Relaxed structures from a DFT study of CH2COH adsorbed on Ni(111)

They can include metastable forms and reference structures, such as a clean host or a free molecule. Learned potentials proposed many of the starting structures, and made any amorphous part.

A slab (C2H3Ni64O, net moment 38.5 μB), relaxed in rev-vdW-DF2 with the first 32 atoms held:
70
Lattice="9.8909 0 0 -4.9455 8.5658 0 0 0 22.5" pbc="T T F"
Ni 0 0 6
Ni 2.473 0 6
Ni 4.946 0 6
Ni 7.418 0 6
Ni -1.236 2.141 6
Ni 1.236 2.141 6
Ni 3.709 2.141 6
Ni 6.182 2.141 6
Ni -2.473 4.283 6
Ni 0 4.283 6
Ni 2.473 4.283 6
Ni 4.946 4.283 6
Ni -3.709 6.424 6
Ni -1.236 6.424 6
Ni 1.236 6.424 6
Ni 3.709 6.424 6
Ni 0 1.428 8.019
Ni 2.473 1.428 8.019
Ni 4.946 1.428 8.019
Ni 7.418 1.428 8.019
Ni -1.236 3.569 8.019
Ni 1.236 3.569 8.019
Ni 3.709 3.569 8.019
Ni 6.182 3.569 8.019
Ni -2.473 5.71 8.019
Ni 0 5.71 8.019
Ni 2.473 5.71 8.019
Ni 4.946 5.71 8.019
Ni -3.709 7.852 8.019
Ni -1.236 7.852 8.019
Ni 1.236 7.852 8.019
Ni 3.709 7.852 8.019
Ni 1.242 0.711 10.029
Ni 3.715 0.726 10.047
Ni 6.189 0.723 10.047
Ni 8.658 0.71 10.029
Ni 4.954 2.848 10.039
Ni 7.422 2.85 10.023
Ni 0.004 2.857 10.025
Ni 2.479 2.852 10.03
Ni -1.235 4.994 10.023
Ni 1.248 4.994 10.033
Ni 3.722 4.987 10.041
Ni 6.164 4.982 10.049
Ni -2.468 7.132 10.028
Ni 0.006 7.143 10.027
Ni 2.478 7.136 10.032
Ni 4.95 7.132 10.028
Ni -1.21 2.133 12.023
Ni 1.215 2.133 12.019
Ni -2.438 4.294 11.998
Ni 0.005 4.284 12.029
Ni 2.455 4.3 12.027
Ni -3.702 6.428 12.023
Ni -1.229 6.422 12.027
Ni 1.24 6.424 12.03
Ni 3.719 6.424 12.023
Ni -2.477 8.547 12.025
Ni 0.015 8.549 12.021
Ni -4.941 8.556 12.031
Ni 2.487 8.555 12.035
Ni 3.666 2.125 12.068
Ni 6.242 2.124 12.119
Ni 4.952 4.264 12.144
C 5.755 3.109 13.631
H 3.807 2.164 13.834
C 4.325 3.184 13.779
H 7.459 3.52 14.386
H 3.897 3.82 14.567
O 6.516 3.514 14.669

A slab (C2H3Ni64O, net moment 38 μB), relaxed in rev-vdW-DF2 with the first 32 atoms held:
70
Lattice="9.8909 0 0 -4.9455 8.5658 0 0 0 22.5" pbc="T T F"
Ni 0 0 6
Ni 2.473 0 6
Ni 4.946 0 6
Ni 7.418 0 6
Ni -1.236 2.141 6
Ni 1.236 2.141 6
Ni 3.709 2.141 6
Ni 6.182 2.141 6
Ni -2.473 4.283 6
Ni 0 4.283 6
Ni 2.473 4.283 6
Ni 4.946 4.283 6
Ni -3.709 6.424 6
Ni -1.236 6.424 6
Ni 1.236 6.424 6
Ni 3.709 6.424 6
Ni 0 1.428 8.019
Ni 2.473 1.428 8.019
Ni 4.946 1.428 8.019
Ni 7.418 1.428 8.019
Ni -1.236 3.569 8.019
Ni 1.236 3.569 8.019
Ni 3.709 3.569 8.019
Ni 6.182 3.569 8.019
Ni -2.473 5.71 8.019
Ni 0 5.71 8.019
Ni 2.473 5.71 8.019
Ni 4.946 5.71 8.019
Ni -3.709 7.852 8.019
Ni -1.236 7.852 8.019
Ni 1.236 7.852 8.019
Ni 3.709 7.852 8.019
Ni 1.242 0.711 10.029
Ni 3.715 0.718 10.035
Ni 6.185 0.727 10.047
Ni 8.657 0.712 10.031
Ni 2.483 2.85 10.035
Ni 7.415 2.849 10.03
Ni 0.004 2.854 10.03
Ni 4.946 2.85 10.039
Ni -1.226 4.997 10.017
Ni 1.248 4.993 10.029
Ni 3.725 4.984 10.047
Ni 6.179 4.987 10.031
Ni -2.467 7.133 10.031
Ni 0.008 7.142 10.03
Ni 2.48 7.136 10.036
Ni 4.95 7.131 10.032
Ni 7.421 0.006 12.033
Ni -1.234 2.137 12.029
Ni 1.222 2.135 12.024
Ni -2.428 4.302 11.984
Ni 0.008 4.284 12.028
Ni 2.466 4.285 12.016
Ni -3.705 6.418 12.029
Ni -1.227 6.421 12.029
Ni 1.245 6.423 12.03
Ni 3.72 6.414 12.033
Ni -2.48 8.547 12.023
Ni 0.005 8.55 12.016
Ni 4.944 8.558 12.029
Ni 3.664 2.108 12.116
Ni 6.183 2.171 12.143
Ni 4.977 4.261 12.14
C 5.404 3.116 13.641
C 4.17 2.392 13.975
H 6.941 4.021 14.342
H 4.33 1.434 14.498
H 3.412 3.001 14.496
O 6.146 3.548 14.686

A slab (C2H3Ni64O, net moment 39.1 μB), relaxed in rev-vdW-DF2 with the first 32 atoms held:
70
Lattice="9.8909 0 0 -4.9455 8.5658 0 0 0 22.5" pbc="T T F"
Ni 0 0 6
Ni 2.473 0 6
Ni 4.946 0 6
Ni 7.418 0 6
Ni -1.236 2.141 6
Ni 1.236 2.141 6
Ni 3.709 2.141 6
Ni 6.182 2.141 6
Ni -2.473 4.283 6
Ni 0 4.283 6
Ni 2.473 4.283 6
Ni 4.946 4.283 6
Ni -3.709 6.424 6
Ni -1.236 6.424 6
Ni 1.236 6.424 6
Ni 3.709 6.424 6
Ni 0 1.428 8.019
Ni 2.473 1.428 8.019
Ni 4.946 1.428 8.019
Ni 7.418 1.428 8.019
Ni -1.236 3.569 8.019
Ni 1.236 3.569 8.019
Ni 3.709 3.569 8.019
Ni 6.182 3.569 8.019
Ni -2.473 5.71 8.019
Ni 0 5.71 8.019
Ni 2.473 5.71 8.019
Ni 4.946 5.71 8.019
Ni -3.709 7.852 8.019
Ni -1.236 7.852 8.019
Ni 1.236 7.852 8.019
Ni 3.709 7.852 8.019
Ni 1.235 0.715 10.024
Ni 3.727 0.707 10.04
Ni 8.643 0.704 10.048
Ni 4.951 2.847 10.024
Ni 7.426 2.849 10.023
Ni 0.004 2.856 10.032
Ni 2.473 2.857 10.025
Ni -1.227 4.994 10.026
Ni 3.712 4.994 10.023
Ni 6.188 4.993 10.028
Ni -2.464 7.138 10.024
Ni 0.013 7.136 10.043
Ni 2.471 7.139 10.044
Ni 4.951 7.139 10.019
Ni 6.196 0.7 10.061
Ni 1.241 5.012 10.053
Ni 0.025 0.005 12.019
Ni 2.455 0.002 12.013
Ni -1.229 2.147 12.027
Ni 1.241 2.144 12.028
Ni 3.704 2.158 12.018
Ni 6.188 2.174 12.01
Ni -2.464 4.279 12.028
Ni 0.006 4.277 12.032
Ni 2.481 4.271 12.028
Ni 4.958 4.277 12.026
Ni -3.695 6.417 12.02
Ni -1.254 6.403 12.008
Ni 3.758 6.388 11.99
Ni 4.896 0.032 12.065
Ni 1.248 6.394 12.139
Ni 7.464 0.004 12.157
C 1.499 7.546 13.604
C 2.73 7.973 14.137
O 0.329 8.163 14.101
H 3.564 7.268 14.216
H 5.505 0.342 14.703
H 7.7 0.217 14.882

A slab (C2H3Ni64O, net moment 38.5 μB), relaxed in rev-vdW-DF2 with the first 32 atoms held:
70
Lattice="9.8909 0 0 -4.9455 8.5658 0 0 0 22.5" pbc="T T F"
Ni 0 0 6
Ni 2.473 0 6
Ni 4.946 0 6
Ni 7.418 0 6
Ni -1.236 2.141 6
Ni 1.236 2.141 6
Ni 3.709 2.141 6
Ni 6.182 2.141 6
Ni -2.473 4.283 6
Ni 0 4.283 6
Ni 2.473 4.283 6
Ni 4.946 4.283 6
Ni -3.709 6.424 6
Ni -1.236 6.424 6
Ni 1.236 6.424 6
Ni 3.709 6.424 6
Ni 0 1.428 8.019
Ni 2.473 1.428 8.019
Ni 4.946 1.428 8.019
Ni 7.418 1.428 8.019
Ni -1.236 3.569 8.019
Ni 1.236 3.569 8.019
Ni 3.709 3.569 8.019
Ni 6.182 3.569 8.019
Ni -2.473 5.71 8.019
Ni 0 5.71 8.019
Ni 2.473 5.71 8.019
Ni 4.946 5.71 8.019
Ni -3.709 7.852 8.019
Ni -1.236 7.852 8.019
Ni 1.236 7.852 8.019
Ni 3.709 7.852 8.019
Ni 1.25 0.706 10.039
Ni 3.715 0.711 10.033
Ni 8.656 0.715 10.027
Ni 0.002 2.854 10.022
Ni 2.481 2.852 10.031
Ni 4.952 2.853 10.029
Ni 7.42 2.853 10.031
Ni -1.231 5.006 10.037
Ni 1.241 4.995 10.023
Ni 3.717 4.997 10.03
Ni 6.194 4.998 10.03
Ni -2.456 7.139 10.049
Ni 0.001 7.143 10.034
Ni 2.48 7.14 10.022
Ni 4.958 7.139 10.03
Ni 6.168 0.7 10.06
Ni 7.435 0.002 12.022
Ni 9.886 0.004 12.022
Ni -1.233 2.143 12.028
Ni 6.198 2.148 12.029
Ni 1.223 2.167 12.019
Ni 3.725 2.17 12.028
Ni -2.463 4.283 12.029
Ni 0.013 4.269 12.021
Ni 2.485 4.287 12.027
Ni 4.958 4.288 12.028
Ni 1.277 6.414 11.998
Ni 3.721 6.425 12.027
Ni 6.181 6.417 12.021
Ni 2.449 0.054 12.067
Ni -1.202 6.38 12.127
Ni 4.946 0.007 12.153
C -0.614 7.292 13.645
C 3.699 0.008 13.792
H -2.391 8.524 13.831
H 0.583 6.01 14.397
H 4.033 0.689 14.587
O 0.123 6.833 14.678

A slab (C2H3Ni64O, net moment 38.4 μB), relaxed in rev-vdW-DF2 with the first 32 atoms held:
70
Lattice="9.8909 0 0 -4.9455 8.5658 0 0 0 22.5" pbc="T T F"
Ni 0 0 6
Ni 2.473 0 6
Ni 4.946 0 6
Ni 7.418 0 6
Ni -1.236 2.141 6
Ni 1.236 2.141 6
Ni 3.709 2.141 6
Ni 6.182 2.141 6
Ni -2.473 4.283 6
Ni 0 4.283 6
Ni 2.473 4.283 6
Ni 4.946 4.283 6
Ni -3.709 6.424 6
Ni -1.236 6.424 6
Ni 1.236 6.424 6
Ni 3.709 6.424 6
Ni 0 1.428 8.019
Ni 2.473 1.428 8.019
Ni 4.946 1.428 8.019
Ni 7.418 1.428 8.019
Ni -1.236 3.569 8.019
Ni 1.236 3.569 8.019
Ni 3.709 3.569 8.019
Ni 6.182 3.569 8.019
Ni -2.473 5.71 8.019
Ni 0 5.71 8.019
Ni 2.473 5.71 8.019
Ni 4.946 5.71 8.019
Ni -3.709 7.852 8.019
Ni -1.236 7.852 8.019
Ni 1.236 7.852 8.019
Ni 3.709 7.852 8.019
Ni 1.243 0.715 10.025
Ni 3.716 0.709 10.023
Ni 6.184 0.706 10.039
Ni 8.659 0.71 10.03
Ni 4.972 2.841 10.049
Ni 7.415 2.844 10.041
Ni -0.003 2.851 10.033
Ni 2.481 2.853 10.022
Ni -1.232 4.995 10.033
Ni 1.24 5 10.027
Ni 3.715 4.99 10.028
Ni 6.188 4.99 10.028
Ni -2.465 7.135 10.03
Ni 0.004 7.148 10.047
Ni 2.478 7.149 10.047
Ni 4.951 7.134 10.029
Ni 1.242 2.141 12.027
Ni -1.208 2.155 12.029
Ni 3.685 2.154 11.997
Ni -2.47 4.282 12.023
Ni 0.007 4.282 12.03
Ni 2.476 4.28 12.026
Ni 4.95 4.287 12.023
Ni -3.699 6.414 12.03
Ni -1.236 6.413 12.034
Ni 1.236 6.406 12.021
Ni 3.728 6.405 12.025
Ni -4.909 8.555 12.018
Ni -2.484 8.558 12.023
Ni 6.186 2.124 12.143
Ni -0.044 8.548 12.122
Ni 2.53 8.546 12.066
C 5.395 0.968 13.629
H 7.348 0.029 13.831
C 6.825 1.048 13.774
H 3.69 1.373 14.391
H 7.251 1.685 14.562
O 4.634 1.368 14.671
